Relaxed structures: amorphous Si89Zr11 oxynitride with 20% N

A learned potential made each cell by melting and quenching, and DFT then relaxed it at 0 K.

A cell of the glass, with its volume free (N12O50Si30Zr4), relaxed in r2SCAN+rVV10:
96
Lattice="10.8957 0 0 0 10.8957 0 0 0 10.8957" pbc="T T T"
O 5.519 1.244 0.242
N 8.017 4.191 0.2
Si 6.716 0.129 0.277
Si 9.658 1.008 0.478
O 2.805 10.588 0.741
N 3.502 5.987 0.841
Si 3.987 7.574 0.826
O 10.06 2.582 0.925
Si 9.3 4.129 1.241
N 10.181 5.632 1.338
Zr 1.352 6.384 1.306
O 5.459 7.908 1.344
O 2.72 8.17 1.739
O 6.798 10.197 1.68
N 9.906 0.206 1.927
O 8 7.784 1.898
O 10.587 8.086 1.909
Si 2.693 9.795 2.107
Si 9.369 6.9 2.196
Si 6.637 8.649 2.173
Si 10.62 9.689 2.488
O 8.996 3.658 2.778
O 1.273 10.036 2.786
Zr 10.008 2.02 3.142
O 1.732 5.802 3.202
O 3.86 9.913 3.183
O 0.935 2.682 3.507
O 3.471 1.739 3.728
O 9.06 6.314 3.682
O 6.096 8.707 3.712
O 10.009 9.447 3.935
O 6.024 2.45 4.013
Si 4.894 9.571 4.384
Si 2.212 2.487 4.466
O 8.618 1.861 4.609
Si 4.814 1.599 4.654
O 7.314 4.485 4.665
Si 2.031 5.531 4.761
O 5.42 0.12 4.865
Si 7.31 2.888 4.909
Si 8.185 5.788 4.955
N 2.822 4.021 5.106
O 2.73 6.857 5.43
Si 10.672 9.255 5.382
O 7.353 7.075 5.513
O 1.671 1.421 5.611
O 0.65 5.464 5.594
O 4.141 8.927 5.675
N 1.469 9.429 5.737
O 8.063 9.711 5.69
N 9.978 7.836 5.928
O 10.413 10.796 6.036
O 4.305 2.12 6.112
O 9.129 5.357 6.216
Si 8.279 8.228 6.197
Si 2.704 8.31 6.16
Si 1.156 0.128 6.43
O 7.157 2.403 6.435
Si 3.703 3.574 6.536
Si 10.463 6.246 6.451
Zr 8.211 0.663 6.631
O 4.983 4.383 7.147
O 2.614 3.509 7.72
O 6.817 10.657 7.68
O 8.25 8.075 7.836
N 2.493 8.084 7.928
O 9.473 1.294 8.038
N 1.271 0.299 8.098
N 10.773 6.461 8.099
O 5.342 8.314 8.188
Si 5.753 3.923 8.517
O 7.083 4.889 8.586
Si 5.793 9.861 8.58
O 4.339 10.592 8.612
O 5.821 2.285 8.712
Si 9.479 7.515 8.724
Si 10.883 1.204 8.78
Si 1.01 7.577 8.821
Si 3.961 7.72 8.811
O 0.556 2.701 9.103
O 4.037 6.139 9.053
O 10.608 8.654 9.118
Si 2.121 3.095 9.205
Zr 2.726 10.802 9.634
N 3.161 1.897 9.85
Si 7.956 5.218 9.888
O 8.669 6.654 9.858
Si 4.829 2.263 10.058
N 4.911 3.999 10.067
O 6.425 9.866 10.082
O 2.203 4.426 10.157
O 10.711 0.513 10.257
Si 3.69 5.134 10.32
O 1.404 7.152 10.309
O 3.817 8.417 10.296
O 8.123 0.888 10.89

A cell of the glass, with its volume free (N12O50Si30Zr4), relaxed in r2SCAN+rVV10:
96
Lattice="10.7132 0 0 0 10.7132 0 0 0 10.7132" pbc="T T T"
Si 1.83 5.071 0.118
N 1.858 6.77 0.168
Si 0.093 2.874 0.419
O 1.495 9.208 0.701
Zr 7.58 10.693 0.668
N 5.832 3.636 0.791
O 4.386 9.493 1.013
O 1.291 1.963 1.092
Si 8.348 8.09 1.293
O 9.831 8.786 1.448
O 9.777 3.333 1.586
O 8.851 1.003 1.69
O 1.913 4.992 1.791
Si 2.073 6.629 1.924
N 5.962 0.849 1.989
N 7.37 9.236 2.038
O 8.424 6.695 2.122
Si 0.6 9.002 2.072
Si 5.946 2.575 2.211
Si 4.658 10.499 2.226
O 3.341 0.707 2.294
O 3.572 7.064 2.305
Si 1.806 1.151 2.412
Si 8.96 2.334 2.585
O 6.024 6.679 2.853
N 1.035 7.517 2.978
N 0.962 10.411 2.978
N 7.427 2.877 3.112
O 4.653 2.968 3.121
Si 4.725 7.516 3.303
O 4.945 9.184 3.304
Si 7.525 6.608 3.517
O 1.732 2.23 3.657
O 9.888 2.046 3.856
Zr 7.026 9.608 4.137
O 7.885 5.196 4.235
Si 7.391 3.702 4.648
Si 1.392 10.142 4.646
Si 0.524 2.065 4.723
Si 4.447 3.144 4.718
O 3.01 10.179 4.741
O 4.455 7.066 4.829
Si 0.86 7.237 4.756
N 7.652 7.777 4.755
O 3.509 4.434 4.985
O 8.277 10.607 5.249
O 5.915 3.541 5.268
O 10.236 6.513 5.3
O 0.806 8.785 5.271
O 0.768 0.656 5.492
O 3.943 1.814 5.491
O 2.106 6.482 5.516
O 5.579 10.406 5.545
Si 3.634 5.917 5.638
O 8.383 3.044 5.746
Si 4.062 0.202 5.761
O 0.291 3.121 5.93
Zr 8.647 6.744 6.51
Si 9.612 2.889 6.746
O 7.238 5.23 6.736
O 4.487 5.714 7.04
Zr 7.756 10.657 7.134
O 3.338 10.57 7.191
O 9.527 1.357 7.392
O 8.951 8.552 7.506
O 6.409 1.375 7.629
Si 5.976 5.474 7.727
O 6.586 9.35 8.005
O 9.584 3.727 8.07
O 6.614 6.863 8.295
O 9.62 6.178 8.362
Si 2.377 10.26 8.434
O 0.95 0.301 8.491
O 2.144 8.674 8.776
Si 10.163 0.815 8.852
Si 5.956 1.557 9.131
N 5.858 4.505 9.144
Si 6.483 8.204 9.12
Si 9.162 8.771 9.132
Si 9.751 4.842 9.224
N 8.942 10.457 9.278
O 4.549 2.284 9.471
O 4.958 8.362 9.65
O 10.538 8.189 9.675
O 3.29 10.685 9.703
O 7.27 2.227 9.909
O 5.846 0.116 9.98
O 10.199 1.93 9.986
Si 1.359 8.186 10.128
Si 4.661 3.773 10.165
Si 7.048 3.863 10.25
N 0.425 4.342 10.228
O 8.447 4.636 10.234
Si 4.531 9.821 10.196
O 3.196 4.391 10.266
N 7.859 8.273 10.26

A cell of the glass, with its volume free (N12O50Si31Zr3), relaxed in r2SCAN+rVV10:
96
Lattice="11.0523 0 0 0 11.0523 0 0 0 11.0523" pbc="T T T"
Si 6.92 2.246 0.03
O 4.847 8.1 0.009
O 0.646 5.3 0.054
O 0.712 0.189 0.37
Si 1.863 6.294 0.43
O 4.919 10.68 0.375
Si 4.199 1.054 0.48
O 5.407 2.107 0.57
Si 1.851 1.364 0.672
O 8.585 4.966 0.697
O 1.244 2.823 0.931
Si 5.946 7.275 0.88
Si 9.245 3.515 1.13
O 3.013 5.422 1.169
O 6.99 8.445 1.278
N 8.025 2.345 1.35
Si 8.171 9.488 1.406
O 1.34 7.332 1.552
N 3.063 1.015 1.795
N 5.416 6.429 2.168
O 9.35 8.701 2.178
O 7.74 10.789 2.242
O 10.223 3.567 2.399
Si 4.053 5.634 2.401
Si 7.789 1.298 2.699
Si 1.189 6.966 3.108
O 4.074 4.29 3.27
O 6.399 1.562 3.433
O 0.498 5.548 3.393
Si 2.877 0.82 3.484
O 1.45 0.004 3.657
O 2.793 6.658 3.661
Si 9.708 8.531 3.744
O 8.972 1.436 3.813
Si 10.58 4.304 3.8
N 0.374 8.248 3.812
O 4.126 0.086 4.179
O 9.153 4.916 4.225
O 2.759 2.269 4.279
Si 0.644 9.868 4.415
O 8.648 7.49 4.46
N 9.969 10.044 4.515
Si 3.709 3.54 4.667
O 0.153 3.44 5.005
O 6.781 5.366 5.04
Si 8.305 5.99 5.044
Si 9.135 0.374 5.055
Zr 5.602 0.973 5.161
Si 2.904 6.319 5.33
N 5.117 3.051 5.504
O 2.902 4.715 5.499
O 7.611 0.006 5.594
O 1.482 9.636 5.791
O 4.27 7.006 5.858
O 1.559 6.944 5.981
O 10.151 1.027 6.127
Si 6.177 4.227 6.097
N 8.813 5.898 6.689
Si 1.101 8.351 6.705
O 5.298 10.789 6.745
Zr 0.305 2.419 6.752
O 7.484 3.512 6.846
O 10.582 8.542 7.094
Si 5.178 6.723 7.21
O 5.477 5.129 7.273
N 6.664 7.574 7.317
Zr 6.801 9.748 7.273
O 2.303 2.264 7.384
Si 8.702 4.382 7.488
O 10.023 3.562 7.754
Si 8.058 6.808 7.923
O 1.902 8.38 8.055
N 8.665 10.329 8.29
O 4.21 7.103 8.436
Si 9.788 9.08 8.424
N 0.623 1.015 8.766
O 8.118 5.319 8.899
O 8.986 7.717 8.872
Si 2.046 1.98 8.967
Si 3.045 8 9.093
N 6.332 9.807 9.337
O 1.436 3.461 9.445
O 3.578 9.48 9.481
O 10.888 9.467 9.595
Si 7.769 10.609 9.733
Si 0.337 10.946 9.88
O 7.417 1.123 10.04
O 2.327 7.111 10.211
O 6.896 3.651 10.274
Si 4.987 9.526 10.302
N 2.956 1.418 10.352
Si 7.55 5.094 10.512
O 6.651 6.377 10.711
O 10.103 3.209 10.81
Si 0.592 3.725 10.788
O 8.63 10.033 11

A cell of the glass, with its volume free (N12O50Si30Zr4), relaxed in r2SCAN+rVV10:
96
Lattice="10.8053 0 0 0 10.8053 0 0 0 10.8053" pbc="T T T"
O 9.67 2.069 0.01
O 8.341 6.933 0.125
Zr 7.212 5.277 0.223
Si 10.8 9.598 0.207
O 5.106 7.914 0.296
O 5.418 10.68 0.289
Si 6.949 10.131 0.558
O 7.676 0.709 0.849
N 0.752 0.177 0.92
O 7.717 3.476 1.003
Si 8.481 2.067 1.129
O 3.315 6.31 1.227
Si 3.611 2.93 1.321
O 9.871 8.863 1.262
Si 8.633 7.819 1.422
O 3.085 1.424 1.652
N 7.232 8.867 1.724
Si 5.824 7.863 1.787
O 6.35 6.34 1.872
O 5.122 3.052 1.97
O 2.66 3.995 2.141
Si 1.825 0.588 2.211
Si 2.568 5.584 2.448
O 9.23 6.668 2.451
O 1.05 6.181 2.602
N 9.133 1.783 2.7
O 10.492 4.074 2.659
O 4.733 8.539 2.802
O 2.427 10.065 2.934
Si 10.377 5.676 3.026
O 1.026 1.667 3.194
Si 10.5 2.597 3.334
Si 5.523 3.13 3.514
Si 3.711 9.392 3.722
O 3.294 5.94 3.843
O 6.84 2.277 3.947
O 5.821 4.648 3.948
Si 8.351 1.74 4.203
O 4.189 2.57 4.319
O 4.516 10.705 4.398
O 9.966 5.632 4.588
N 9.817 2.555 4.962
N 3.221 8.453 5.06
O 8.116 0.464 5.186
Si 4.082 1.258 5.235
Si 3.358 6.751 5.248
Si 6.1 5.191 5.434
Si 9.062 6.287 5.744
N 7.348 6.363 5.667
O 9.53 7.843 5.917
N 4.88 6.286 5.996
O 2.833 0.652 6.074
O 5.685 8.907 6.147
O 2.118 6.229 6.181
O 6.456 3.84 6.282
O 5.122 1.532 6.465
Si 10.563 2.361 6.48
Si 6.138 7.395 6.462
Zr 3.812 9.689 6.654
Si 8.263 0.459 6.804
O 9.613 5.406 7.025
Si 6.122 2.57 7.216
N 1.02 3.13 7.198
N 9.831 1.053 7.265
Si 9.437 8.582 7.344
O 7.357 1.587 7.521
O 10.799 9.458 7.538
N 8.104 9.706 7.468
Zr 1.505 5.085 7.628
O 2.568 8.908 7.955
O 6.567 7.548 8.06
O 3.275 4.282 8.332
Si 10.53 10.796 8.398
O 9.275 7.484 8.506
Si 6.825 9.1 8.5
O 5.295 9.793 8.546
O 5.636 3.174 8.608
Si 9.494 5.857 8.641
O 3.737 0.826 8.97
Zr 2.47 2.351 8.994
O 0.896 0.876 9.115
O 0.251 5.63 9.067
O 8.352 4.986 9.334
Si 4.582 4.101 9.43
Si 2.392 8.491 9.506
O 3.064 7.01 9.588
O 9.878 10.318 9.828
Si 4.443 10.471 9.836
O 7.376 9.431 9.964
N 5.265 5.452 10.106
O 0.933 8.546 10.203
O 3.23 9.561 10.379
N 3.778 3.112 10.484
O 1.318 2.721 10.606
Si 0.337 1.473 10.674
Si 4.203 6.619 10.712
